Relaxed structures from a DFT study of Ti on Si's site in Si3N4 (P63/m)

They can include metastable forms and reference structures, such as a clean host or a free molecule. Learned potentials proposed many of the starting structures, and made any amorphous part.

A periodic cell (N96Si71Ti, charge -2, net moment 2 μB), relaxed in HSE06:
168
Lattice="0 -13.173 0 11.4082 -6.5865 0 -3.8027 6.5865 11.6245" pbc="T T T"
N 8.731 -15.421 0.684
Si 5.428 -14.679 0.651
Si 10.055 -14.34 0.714
N 5.181 -12.955 0.699
N 1.379 -11.191 0.72
N 8.966 -11.208 0.721
Si -0.208 -10.496 0.729
Si 7.377 -10.496 0.724
N 0.03 -8.786 0.728
N 4.817 -8.754 0.719
N 7.584 -8.775 0.721
Si 1.607 -8.107 0.721
Si 9.174 -8.112 0.738
Si 6.211 -7.726 0.729
N 1.38 -6.391 0.708
N 9.022 -6.388 0.732
N 5.178 -4.629 0.721
Si 3.599 -3.914 0.732
N 1.014 -2.184 0.746
N 3.813 -2.198 0.7
Si 2.43 -1.161 0.744
N 6.377 -15.19 1.877
Si 7.846 -15.869 2.148
N 3.797 -10.974 2.149
N 10.412 -17.605 2.183
N 2.34 -13.37 2.178
N 10.001 -13.388 2.172
Si 5.178 -12.056 2.208
Si 9.797 -11.666 2.178
Si 2.215 -11.649 2.176
N 6.574 -10.987 2.165
Si 4.018 -9.275 2.172
N 9.983 -8.593 2.178
N 2.443 -8.539 2.173
N 6.178 -6.776 2.185
Si 9.008 -5.453 2.192
Si 1.355 -5.449 2.165
Si 6.033 -5.029 2.18
N 2.787 -4.501 2.151
N -0.019 -4.398 2.175
N 7.644 -4.426 2.189
Si 0.169 -2.676 2.183
N 8.654 -15.377 3.634
Si 10.024 -14.34 3.633
N 5.201 -12.928 3.633
N 1.388 -11.186 3.633
N 8.959 -11.218 3.632
Si -0.2 -10.501 3.635
Si 7.364 -10.513 3.633
N 0.009 -8.786 3.629
N 4.821 -8.768 3.626
N 7.584 -8.788 3.637
Si 1.595 -8.107 3.621
Si 9.179 -8.133 3.644
Si 6.213 -7.735 3.63
N 1.373 -6.389 3.625
N 9.05 -6.41 3.639
N 5.196 -4.522 3.632
Si 3.522 -3.948 3.629
N 3.503 -2.304 3.628
N 0.865 -2.106 3.638
Ti 5.417 -1.865 3.633
Si 2.328 -1.157 3.634
Si 5.178 -12.056 5.059
Si 2.215 -11.649 5.09
N 3.796 -10.973 5.112
N 6.574 -10.988 5.101
Si 4.018 -9.274 5.08
N 2.444 -8.538 5.067
N -1.41 -6.801 5.093
N 6.18 -6.776 5.076
Si 9.009 -5.454 5.086
Si 1.354 -5.448 5.086
Si -1.611 -5.079 5.087
Si 6.034 -5.03 5.084
N 2.787 -4.499 5.106
N -0.02 -4.397 5.085
N 7.644 -4.428 5.086
Si 0.169 -2.675 5.092
Si 7.848 -2.697 5.121
N -1.426 -2.007 5.112
N 2.341 -0.197 5.091
N -0.996 2.154 5.087
N 6.38 -2.015 5.388
N 1.378 -11.191 6.545
N 8.967 -11.207 6.544
Si -0.208 -10.495 6.541
Si 7.377 -10.499 6.542
N 0.029 -8.785 6.527
N 4.82 -8.756 6.531
Si 1.606 -8.103 6.515
Si 6.213 -7.728 6.53
N 1.376 -6.388 6.54
N 9.027 -6.391 6.548
N 5.178 -4.63 6.543
Si 3.6 -3.912 6.526
N 1.012 -2.179 6.531
Si 2.431 -1.159 6.525
N 8.731 -15.425 6.587
N 5.181 -12.955 6.568
N 7.586 -8.778 6.557
Si 9.175 -8.115 6.556
Si -1.355 -7.753 6.552
N 3.814 -2.196 6.559
Si 5.429 -1.506 6.613
Si 5.172 -12.014 8.001
N 3.796 -10.967 8.01
N 6.581 -10.995 8.004
Si 4.018 -9.257 7.985
N 2.442 -8.539 7.958
N -1.406 -6.789 8
N 6.2 -6.788 7.99
Si 1.375 -5.423 7.98
Si -1.595 -5.067 7.991
Si 6.015 -5.061 7.991
N -0.006 -4.383 7.981
N 2.783 -4.409 7.985
N 7.606 -4.389 8
Si 0.211 -2.671 7.986
Si 7.824 -2.666 8
N -1.379 -1.975 7.999
N 2.387 -0.205 7.988
Si -2.422 1.16 7.989
Si 2.21 1.522 7.991
N -1.008 2.162 7.995
N 6.249 -1.947 8.086
Si 7.393 -10.5 9.45
N 0.004 -8.779 9.421
N 4.836 -8.766 9.429
Si 1.595 -8.091 9.396
Si 6.228 -7.742 9.439
N 1.393 -6.367 9.425
N -2.429 -4.618 9.445
N 5.171 -4.621 9.444
Si 3.589 -3.907 9.438
N 1.022 -2.171 9.437
Si -2.21 -1.517 9.448
Si 2.426 -1.149 9.441
N -2.396 0.207 9.441
N 1.374 1.97 9.445
Si -0.209 2.677 9.445
N 7.61 -8.782 9.453
Si -1.38 -7.742 9.454
N 3.804 -2.19 9.459
Si 5.396 -1.507 9.49
N 5.195 0.217 9.468
N -2.774 4.404 9.468
N 2.446 -8.53 10.802
Si 5.179 -12.008 10.914
N 3.801 -10.969 10.905
N 6.597 -11.01 10.902
Si 4.021 -9.249 10.896
N -1.416 -6.794 10.906
N 6.206 -6.79 10.89
Si 1.371 -5.427 10.891
Si -1.592 -5.068 10.9
Si 6.009 -5.067 10.897
N -0.007 -4.382 10.874
N 2.776 -4.403 10.886
N 7.601 -4.389 10.899
Si 0.216 -2.673 10.89
Si 7.817 -2.672 10.913
N -1.362 -1.958 10.892
N 6.228 -1.974 10.932
N 2.391 -0.199 10.894
Si -2.425 1.159 10.893
Si 2.213 1.529 10.899
N -1.017 2.171 10.896

A periodic cell (N96Si71Ti, charge -1, net moment 1 μB), relaxed in HSE06:
168
Lattice="0 -13.173 0 11.4082 -6.5865 0 -3.8027 6.5865 11.6245" pbc="T T T"
N 4.818 -8.742 0.647
Si 5.388 -14.696 0.734
Si 10.029 -14.322 0.737
N 5.213 -12.97 0.729
N 1.374 -11.206 0.728
N 8.979 -11.197 0.729
Si -0.21 -10.498 0.727
Si 7.392 -10.496 0.726
N -0.005 -8.781 0.716
N 7.605 -8.781 0.721
Si 1.588 -8.109 0.716
Si 9.196 -8.105 0.728
Si 6.226 -7.732 0.707
N 1.405 -6.382 0.715
N 9.025 -6.38 0.725
N 5.178 -4.612 0.718
Si 3.591 -3.913 0.724
N 1.021 -2.177 0.72
N 3.797 -2.197 0.732
Si 2.422 -1.153 0.728
N 8.622 -15.335 0.757
Si 4.022 -9.248 2.101
N 6.272 -6.753 2.138
N 10.39 -17.583 2.177
Si 7.82 -15.84 2.199
N 6.223 -15.169 2.179
N 2.395 -13.385 2.184
N 9.993 -13.375 2.189
Si 5.189 -12.02 2.184
Si 2.217 -11.652 2.184
Si 9.805 -11.654 2.185
N 3.808 -10.978 2.154
N 6.597 -11.005 2.176
N 2.419 -8.561 2.159
N 10.045 -8.55 2.173
Si 1.372 -5.434 2.17
Si 8.988 -5.429 2.178
Si 6.03 -5.051 2.167
N -0.011 -4.395 2.163
N 2.782 -4.42 2.173
N 7.619 -4.377 2.188
Si 0.21 -2.686 2.166
N 4.936 -8.731 3.394
N 8.617 -15.338 3.649
Si 5.395 -14.72 3.632
Si 10.03 -14.33 3.639
N 5.266 -13 3.618
N 1.365 -11.224 3.63
N 8.967 -11.207 3.64
Si -0.205 -10.497 3.629
Si 7.384 -10.477 3.631
N -0.01 -8.784 3.61
N 7.645 -8.772 3.631
Si 1.592 -8.103 3.637
Si 9.223 -8.1 3.632
Si 6.264 -7.728 3.586
N 1.386 -6.373 3.614
N 9.03 -6.376 3.632
N 5.181 -4.628 3.627
Si 3.592 -3.931 3.63
N 1.024 -2.214 3.614
N 3.801 -2.214 3.632
Si 2.412 -1.181 3.626
Si 5.192 -12.08 5.088
Si 2.199 -11.706 5.083
N 3.788 -11.178 5.088
N 6.542 -10.953 5.086
Ti 4.186 -9.284 5.085
N 2.366 -8.491 5.084
N -1.409 -6.794 5.092
N 6.196 -6.808 5.084
Si 1.374 -5.451 5.084
Si 8.995 -5.427 5.083
Si -1.599 -5.071 5.088
Si 6.014 -5.085 5.085
N -0.006 -4.402 5.081
N 2.786 -4.433 5.085
N 7.606 -4.398 5.088
Si 0.222 -2.693 5.075
Si 7.814 -2.682 5.095
N -1.344 -1.957 5.08
N 6.222 -1.999 5.091
N 2.319 -0.269 5.08
N -1.019 2.186 5.084
N 8.617 -15.339 6.543
N 1.365 -11.224 6.536
N 8.965 -11.208 6.535
Si -0.205 -10.496 6.539
Si 7.383 -10.477 6.541
N 7.644 -8.772 6.532
Si 1.593 -8.103 6.531
Si 9.222 -8.1 6.529
Si -1.379 -7.743 6.545
N 9.03 -6.376 6.534
N 5.182 -4.627 6.544
Si 3.592 -3.931 6.54
N 1.024 -2.214 6.535
N 3.802 -2.214 6.542
Si 2.413 -1.181 6.533
N 5.267 -13.001 6.559
N -0.009 -8.784 6.564
Si 6.263 -7.728 6.581
N 1.386 -6.373 6.554
Si 5.397 -1.547 6.55
N 4.936 -8.732 6.776
Si 5.19 -12.021 7.992
N 3.809 -10.979 8.021
N 6.596 -11.005 7.997
N 2.42 -8.561 8.009
N -1.418 -6.791 7.997
N 6.27 -6.752 8.03
Si 1.37 -5.433 7.999
Si -1.605 -5.068 7.991
Si 6.031 -5.05 8.003
N -0.013 -4.395 7.997
N 2.782 -4.42 7.997
N 7.62 -4.376 7.991
Si 0.207 -2.686 7.979
Si 7.823 -2.667 7.997
N -1.367 -1.965 7.986
N 6.227 -1.995 8.006
N 2.399 -0.211 7.974
Si -2.419 1.158 7.989
Si 2.218 1.52 7.981
N -1.018 2.178 7.993
Si 4.022 -9.249 8.07
Si 7.391 -10.495 9.446
N 7.6 -8.78 9.44
Si -1.378 -7.737 9.45
N -2.432 -4.614 9.447
Si 3.591 -3.914 9.446
N 1.022 -2.175 9.415
N 3.801 -2.197 9.444
Si -2.218 -1.519 9.432
Si 2.423 -1.153 9.429
N -2.385 0.207 9.439
N 5.218 0.202 9.449
N 1.375 1.968 9.438
Si -0.209 2.675 9.442
N -2.784 4.422 9.449
N -0.004 -8.782 9.459
N 4.816 -8.741 9.524
Si 1.589 -8.109 9.451
Si 6.223 -7.731 9.46
N 1.401 -6.382 9.453
N 5.18 -4.608 9.452
Si 5.393 -1.523 9.45
Si 5.184 -12.017 10.899
N 3.804 -10.973 10.917
N 6.587 -10.997 10.899
Si 4.007 -9.254 10.942
N 2.417 -8.562 10.912
N -1.409 -6.788 10.902
N 6.205 -6.782 10.916
Si 1.377 -5.432 10.902
Si -1.592 -5.062 10.899
Si 6.016 -5.061 10.904
N -0.001 -4.388 10.885
N 2.784 -4.416 10.898
N 7.609 -4.387 10.891
Si 0.205 -2.669 10.855
Si 7.817 -2.672 10.895
N -1.385 -1.975 10.879
N 6.23 -1.972 10.901
N 2.404 -0.198 10.874
Si -2.421 1.154 10.891
Si 2.213 1.524 10.89
N -1.018 2.174 10.895

A periodic cell (N96Si71Ti), relaxed in HSE06:
168
Lattice="0 -13.173 0 11.4082 -6.5865 0 -3.8027 6.5865 11.6245" pbc="T T T"
N 8.636 -15.362 0.722
Si 5.438 -14.705 0.724
Ti 2.464 -14.26 0.726
Si 10.031 -14.333 0.719
N 5.16 -12.98 0.725
N 1.386 -11.21 0.727
N 8.984 -11.203 0.721
Si -0.205 -10.504 0.726
Si 7.397 -10.504 0.724
N 0.004 -8.787 0.724
N 7.611 -8.79 0.729
N 4.826 -8.739 0.73
Si 1.592 -8.104 0.728
Si 9.203 -8.115 0.727
Si 6.24 -7.74 0.733
N 1.406 -6.381 0.727
N 9.029 -6.388 0.726
N 5.194 -4.68 0.731
Si 3.621 -3.966 0.728
N 3.903 -2.281 0.725
N 0.961 -2.211 0.727
N 10.399 -17.588 2.183
Si 7.832 -15.857 2.179
N 6.26 -15.129 2.186
N 9.992 -13.381 2.167
Si 5.173 -12.016 2.182
Si 9.815 -11.657 2.174
Si 2.215 -11.595 2.218
N 6.587 -11.009 2.173
N 3.814 -10.95 2.181
Si 4.022 -9.239 2.182
N 2.429 -8.553 2.181
N 10.026 -8.563 2.189
N 6.221 -6.802 2.192
Si 1.382 -5.436 2.183
Si 8.997 -5.439 2.181
Si 6.03 -5.082 2.187
N -0.001 -4.402 2.194
N 2.792 -4.425 2.181
N 7.616 -4.398 2.18
Si 0.197 -2.686 2.196
N 2.41 -13.294 2.33
N 8.634 -15.358 3.631
Si 5.398 -14.69 3.631
Si 10.024 -14.323 3.62
N 5.212 -12.965 3.633
N 8.978 -11.204 3.623
Si -0.22 -10.482 3.642
Si 7.393 -10.505 3.628
N -0.005 -8.77 3.628
N 4.823 -8.752 3.638
N 7.606 -8.79 3.64
Si 1.59 -8.106 3.635
Si 9.195 -8.11 3.64
Si 6.233 -7.745 3.642
N 1.41 -6.383 3.635
N 9.019 -6.385 3.637
N 5.182 -4.616 3.63
Si 3.595 -3.911 3.632
N 1.02 -2.177 3.646
N 3.803 -2.192 3.641
N 1.375 -11.148 3.664
Si 2.421 -1.146 3.693
Si 5.181 -12.018 5.086
Si 2.207 -11.643 5.105
N 3.802 -10.976 5.088
N 6.583 -10.997 5.081
Si 4.013 -9.259 5.086
N 2.43 -8.553 5.087
N -1.416 -6.786 5.064
N 6.2 -6.79 5.089
Si 1.381 -5.431 5.086
Si 8.986 -5.433 5.088
Si -1.593 -5.062 5.076
Si 6.013 -5.066 5.086
N 0 -4.391 5.09
N 2.785 -4.411 5.085
N 7.604 -4.393 5.082
Si 0.211 -2.676 5.097
Si 7.816 -2.679 5.079
N -1.374 -1.972 5.092
N 6.232 -1.97 5.082
N 2.383 -0.197 5.136
N -1.023 2.178 5.092
N 8.624 -15.353 6.527
N 5.213 -12.969 6.537
N 8.977 -11.192 6.523
Si -0.214 -10.494 6.545
Si 7.391 -10.494 6.532
N -0.003 -8.778 6.529
N 4.823 -8.761 6.537
N 7.604 -8.779 6.541
Si 1.591 -8.105 6.538
Si 9.197 -8.106 6.543
Si -1.386 -7.74 6.507
Si 6.224 -7.739 6.54
N 1.409 -6.38 6.538
N 9.016 -6.381 6.541
N 5.176 -4.614 6.536
Si 3.59 -3.91 6.539
N 3.801 -2.194 6.544
Si 5.394 -1.521 6.535
N 1.372 -11.194 6.556
N 1.02 -2.179 6.552
Si 2.419 -1.154 6.568
N -1.422 -6.784 7.94
Si 5.183 -12.019 7.989
N 3.803 -10.978 7.992
N 6.582 -10.994 7.985
Si 4.015 -9.263 7.988
N 2.431 -8.554 7.989
N 6.192 -6.788 7.989
Si 1.378 -5.431 7.989
Si -1.597 -5.057 7.974
Si 6.013 -5.063 7.988
N -0.002 -4.391 7.994
N 2.782 -4.413 7.991
N 7.605 -4.392 7.985
Si 0.209 -2.675 8
Si 7.817 -2.676 7.981
N -1.374 -1.967 7.995
N 6.23 -1.973 7.985
N 2.397 -0.202 8.012
Si -2.421 1.155 7.993
Si 2.211 1.523 8.003
N -1.019 2.177 7.998
Si 7.385 -10.482 9.434
N 0.001 -8.778 9.434
N 4.832 -8.77 9.437
N 7.601 -8.77 9.445
Si 1.596 -8.103 9.442
Si -1.382 -7.732 9.383
Si 6.222 -7.735 9.44
N 1.409 -6.379 9.442
N -2.429 -4.561 9.415
N 5.176 -4.62 9.442
Si 3.59 -3.92 9.444
N 1.02 -2.167 9.448
N 3.803 -2.205 9.443
Si -2.212 -1.52 9.445
Si 5.392 -1.524 9.438
N -2.393 0.204 9.443
N 5.217 0.202 9.441
Si -0.208 2.676 9.45
N -2.783 4.41 9.432
Si 2.43 -1.159 9.453
N 1.38 1.973 9.458
N -1.393 -6.708 10.747
Si 5.194 -12.026 10.896
N 3.814 -10.984 10.896
N 6.596 -11.001 10.893
Si 4.03 -9.27 10.89
N 2.458 -8.542 10.887
N 6.19 -6.795 10.895
Si 1.37 -5.429 10.894
Si 6.013 -5.071 10.893
Si -1.588 -5.008 10.86
N 0.01 -4.364 10.9
N 2.785 -4.423 10.9
N 7.604 -4.402 10.881
Si 0.219 -2.653 10.903
Si 7.802 -2.686 10.882
N -1.374 -1.966 10.9
N 6.223 -1.977 10.889
N 2.419 -0.215 10.9
Si -2.421 1.151 10.896
Si 2.227 1.505 10.899
N -1.011 2.161 10.9

A periodic cell (N96Si71Ti), relaxed in HSE06:
168
Lattice="0 -13.173 0 11.4082 -6.5865 0 -3.8027 6.5865 11.6245" pbc="T T T"
N 8.627 -15.341 0.747
Si 5.392 -14.696 0.732
Si 10.032 -14.325 0.736
N 5.214 -12.97 0.729
N 1.377 -11.205 0.727
N 8.98 -11.201 0.73
Si -0.209 -10.5 0.726
Si 7.395 -10.497 0.725
N 0.001 -8.783 0.722
N 7.608 -8.782 0.723
N 4.825 -8.75 0.676
Si 1.592 -8.109 0.714
Si 9.2 -8.106 0.725
Si 6.232 -7.734 0.707
N 1.409 -6.383 0.719
N 9.02 -6.382 0.725
N 5.179 -4.612 0.719
Si 3.592 -3.913 0.723
N 1.024 -2.179 0.722
N 3.801 -2.197 0.729
Si 2.424 -1.155 0.726
Si 4.022 -9.257 2.118
N 6.245 -6.765 2.148
N 10.39 -17.587 2.176
Si 7.82 -15.844 2.192
N 6.229 -15.158 2.181
N 2.397 -13.384 2.182
N 9.998 -13.379 2.188
Si 5.189 -12.021 2.181
Si 2.214 -11.657 2.179
Si 9.811 -11.656 2.183
N 3.807 -10.977 2.17
N 6.59 -10.998 2.178
N 2.429 -8.559 2.166
N 10.044 -8.554 2.174
Si 1.378 -5.433 2.171
Si 8.987 -5.432 2.176
Si 6.024 -5.051 2.169
N -0.005 -4.397 2.171
N 2.784 -4.418 2.175
N 7.615 -4.382 2.184
Si 0.214 -2.685 2.169
N 4.904 -8.735 3.482
N 8.62 -15.345 3.644
Si 5.395 -14.713 3.633
Si 10.024 -14.33 3.638
N 5.24 -12.987 3.625
N 1.368 -11.218 3.63
N 8.972 -11.21 3.639
Si -0.212 -10.503 3.628
Si 7.393 -10.489 3.63
N -0.009 -8.788 3.618
N 7.636 -8.779 3.63
Si 1.576 -8.102 3.615
Si 9.222 -8.104 3.63
Si 6.279 -7.717 3.593
N 1.401 -6.379 3.622
N 9.02 -6.381 3.631
N 5.18 -4.628 3.628
Si 3.592 -3.926 3.63
N 1.024 -2.203 3.62
N 3.803 -2.21 3.632
Si 2.418 -1.177 3.625
Si 5.196 -12.064 5.087
Si 2.18 -11.706 5.083
N 3.78 -11.107 5.086
N 6.552 -10.961 5.086
Ti 4.095 -9.264 5.085
N 2.369 -8.525 5.085
N -1.406 -6.796 5.09
N 6.197 -6.806 5.085
Si 1.377 -5.442 5.085
Si 8.989 -5.432 5.084
Si -1.594 -5.073 5.087
Si 6.013 -5.076 5.085
N -0.003 -4.401 5.083
N 2.787 -4.428 5.085
N 7.605 -4.398 5.087
Si 0.221 -2.689 5.078
Si 7.815 -2.682 5.092
N -1.351 -1.963 5.081
N 6.226 -1.988 5.089
N 2.349 -0.253 5.081
N -1.019 2.177 5.084
N 8.62 -15.346 6.54
N 5.241 -12.987 6.549
N 1.368 -11.218 6.536
N 8.971 -11.211 6.536
Si -0.212 -10.503 6.54
Si 7.393 -10.489 6.542
N 7.636 -8.779 6.536
Si 9.221 -8.104 6.532
Si -1.384 -7.744 6.543
N 1.401 -6.379 6.547
N 9.019 -6.381 6.536
N 5.18 -4.627 6.542
Si 3.592 -3.926 6.54
N 1.025 -2.203 6.536
N 3.804 -2.21 6.54
Si 5.396 -1.54 6.546
Si 2.418 -1.177 6.537
N -0.009 -8.788 6.555
Si 1.576 -8.101 6.554
Si 6.278 -7.717 6.576
N 4.904 -8.735 6.689
Si 5.19 -12.022 7.994
N 3.808 -10.977 8.002
N 6.59 -10.998 7.994
N 2.429 -8.559 8.004
N -1.412 -6.794 7.994
N 6.245 -6.765 8.021
Si 1.377 -5.433 7.998
Si -1.598 -5.07 7.992
Si 6.025 -5.051 8.002
N -0.006 -4.397 7.993
N 2.784 -4.418 7.995
N 7.615 -4.382 7.991
Si 0.212 -2.685 7.983
Si 7.822 -2.671 7.996
N -1.366 -1.969 7.987
N 6.23 -1.984 7.999
N 2.4 -0.21 7.978
Si -2.421 1.155 7.991
Si 2.215 1.517 7.986
N -1.018 2.173 7.993
Si 4.022 -9.257 8.053
Si 7.395 -10.497 9.447
N 7.606 -8.782 9.442
Si -1.377 -7.74 9.448
N -2.429 -4.617 9.445
Si 3.592 -3.913 9.447
N 1.025 -2.177 9.424
N 3.804 -2.197 9.444
Si -2.211 -1.52 9.436
Si 5.395 -1.523 9.448
Si 2.426 -1.154 9.433
N -2.389 0.205 9.441
N 5.217 0.203 9.446
N 1.378 1.97 9.438
Si -0.209 2.673 9.443
N -2.781 4.416 9.447
N 0.001 -8.783 9.451
N 4.824 -8.748 9.496
Si 1.592 -8.109 9.455
Si 6.231 -7.733 9.462
N 1.407 -6.384 9.45
N 5.18 -4.612 9.451
Si 5.186 -12.018 10.898
N 3.806 -10.975 10.906
N 6.588 -10.998 10.898
Si 4.014 -9.258 10.929
N 2.426 -8.56 10.909
N -1.406 -6.79 10.899
N 6.205 -6.785 10.913
Si 1.381 -5.433 10.901
Si -1.59 -5.065 10.897
Si 6.017 -5.062 10.904
N 0.001 -4.39 10.892
N 2.785 -4.414 10.899
N 7.609 -4.389 10.894
Si 0.211 -2.673 10.868
Si 7.819 -2.674 10.896
N -1.376 -1.974 10.884
N 6.233 -1.972 10.899
N 2.402 -0.2 10.88
Si -2.42 1.154 10.893
Si 2.214 1.524 10.891
N -1.016 2.173 10.895

A periodic cell (N96Si71Ti, charge -1, net moment 1 μB), relaxed in HSE06:
168
Lattice="0 -13.173 0 11.4082 -6.5865 0 -3.8027 6.5865 11.6245" pbc="T T T"
Si 5.408 -14.695 0.648
N 8.695 -15.394 0.688
Si 10.049 -14.336 0.714
N 5.202 -12.964 0.708
N 1.376 -11.203 0.725
N 8.97 -11.207 0.721
Si -0.208 -10.501 0.729
Si 7.387 -10.491 0.719
N 0.019 -8.788 0.726
N 4.817 -8.755 0.72
N 7.594 -8.774 0.721
Si 1.6 -8.11 0.72
Si 9.185 -8.11 0.738
Si 6.216 -7.732 0.727
N 1.385 -6.391 0.711
N 9.022 -6.387 0.732
N 5.174 -4.63 0.72
Si 3.592 -3.92 0.725
N 1.016 -2.185 0.743
N 3.804 -2.203 0.697
Si 2.425 -1.162 0.736
N 6.313 -15.228 1.941
Si 7.846 -15.876 2.136
N 10.401 -17.596 2.183
N 2.37 -13.382 2.181
N 9.991 -13.389 2.173
Si 5.186 -12.019 2.186
Si 2.215 -11.658 2.178
Si 9.799 -11.664 2.178
N 3.795 -10.972 2.154
N 6.581 -10.975 2.163
Si 4.012 -9.266 2.172
N 10.002 -8.582 2.182
N 2.432 -8.547 2.175
N 6.183 -6.783 2.182
Si 9.003 -5.451 2.189
Si 1.358 -5.449 2.167
Si 6.025 -5.047 2.176
N 2.782 -4.477 2.158
N -0.017 -4.401 2.175
N 7.632 -4.421 2.185
Si 0.183 -2.682 2.184
N 8.609 -15.358 3.633
Ti 5.46 -14.856 3.632
Si 10.011 -14.339 3.632
N 5.236 -12.882 3.633
N 1.383 -11.199 3.633
N 8.961 -11.217 3.632
Si -0.204 -10.505 3.634
Si 7.374 -10.504 3.633
N -0.007 -8.788 3.629
N 4.818 -8.765 3.626
N 7.592 -8.784 3.636
Si 1.583 -8.11 3.622
Si 9.186 -8.126 3.642
Si 6.216 -7.739 3.63
N 1.378 -6.389 3.626
N 9.04 -6.403 3.637
N 5.193 -4.556 3.631
Si 3.542 -3.951 3.629
N 3.62 -2.285 3.629
N 0.926 -2.144 3.638
Si 2.369 -1.172 3.634
Si 5.186 -12.019 5.08
Si 2.214 -11.658 5.088
N 3.795 -10.971 5.108
N 6.581 -10.975 5.103
Si 4.012 -9.265 5.078
N 2.432 -8.546 5.068
N -1.419 -6.803 5.091
N 6.185 -6.783 5.078
Si 9.004 -5.452 5.086
Si 1.357 -5.447 5.085
Si -1.609 -5.077 5.087
Si 6.026 -5.048 5.086
N 2.781 -4.475 5.099
N -0.018 -4.399 5.086
N 7.633 -4.422 5.086
Si 0.182 -2.681 5.091
Si 7.847 -2.703 5.131
N -1.406 -1.995 5.103
N 2.37 -0.209 5.087
N -1.007 2.163 5.085
N 6.314 -2.055 5.323
N 1.375 -11.204 6.541
N 8.971 -11.207 6.544
Si -0.209 -10.5 6.539
Si 7.387 -10.493 6.547
N 0.018 -8.788 6.529
N 4.82 -8.756 6.528
Si 1.599 -8.107 6.519
Si 6.217 -7.733 6.532
N 1.382 -6.389 6.538
N 9.025 -6.389 6.544
N 5.175 -4.63 6.542
Si 3.592 -3.919 6.533
N 1.013 -2.181 6.534
Si 2.425 -1.161 6.534
N 8.695 -15.396 6.58
N 5.203 -12.964 6.558
N 7.595 -8.776 6.555
Si 9.186 -8.113 6.551
Si -1.36 -7.749 6.55
N 3.804 -2.201 6.563
Si 5.409 -1.522 6.616
Si 5.179 -12.018 8.001
N 3.8 -10.974 8.002
N 6.583 -10.995 8.002
Si 4.018 -9.261 7.98
N 2.438 -8.549 7.961
N -1.406 -6.791 7.999
N 6.2 -6.79 7.989
Si 1.374 -5.429 7.983
Si -1.595 -5.068 7.993
Si 6.014 -5.065 7.991
N -0.005 -4.388 7.985
N 2.781 -4.415 7.988
N 7.605 -4.391 7.997
Si 0.211 -2.675 7.989
Si 7.824 -2.672 8.01
N -1.376 -1.975 7.997
N 2.39 -0.207 7.99
Si -2.422 1.156 7.99
Si 2.211 1.519 7.99
N -1.013 2.166 7.992
N 6.245 -1.958 8.07
N 0.003 -8.782 9.424
N 4.834 -8.766 9.426
Si 1.594 -8.099 9.4
Si 6.23 -7.742 9.438
N 1.398 -6.376 9.43
N -2.429 -4.619 9.447
N 5.173 -4.62 9.444
Si 3.589 -3.91 9.439
N 1.022 -2.175 9.44
Si -2.21 -1.521 9.446
Si 2.425 -1.153 9.443
N -2.397 0.204 9.44
N 1.374 1.969 9.442
Si -0.21 2.674 9.442
Si 7.394 -10.501 9.451
N 7.61 -8.784 9.451
Si -1.377 -7.743 9.452
N 3.804 -2.194 9.457
Si 5.395 -1.513 9.487
N 5.202 0.211 9.463
N -2.774 4.404 9.467
N 2.442 -8.543 10.818
Si 5.18 -12.013 10.91
N 3.801 -10.973 10.902
N 6.592 -11.005 10.902
Si 4.021 -9.256 10.882
N -1.412 -6.795 10.904
N 6.203 -6.791 10.89
Si 1.377 -5.432 10.891
Si -1.591 -5.07 10.9
Si 6.01 -5.068 10.896
N -0.003 -4.388 10.883
N 2.778 -4.406 10.888
N 7.602 -4.391 10.898
Si 0.215 -2.676 10.892
Si 7.818 -2.676 10.913
N -1.367 -1.966 10.893
N 6.231 -1.974 10.927
N 2.392 -0.202 10.894
Si -2.427 1.153 10.892
Si 2.211 1.524 10.896
N -1.019 2.168 10.892
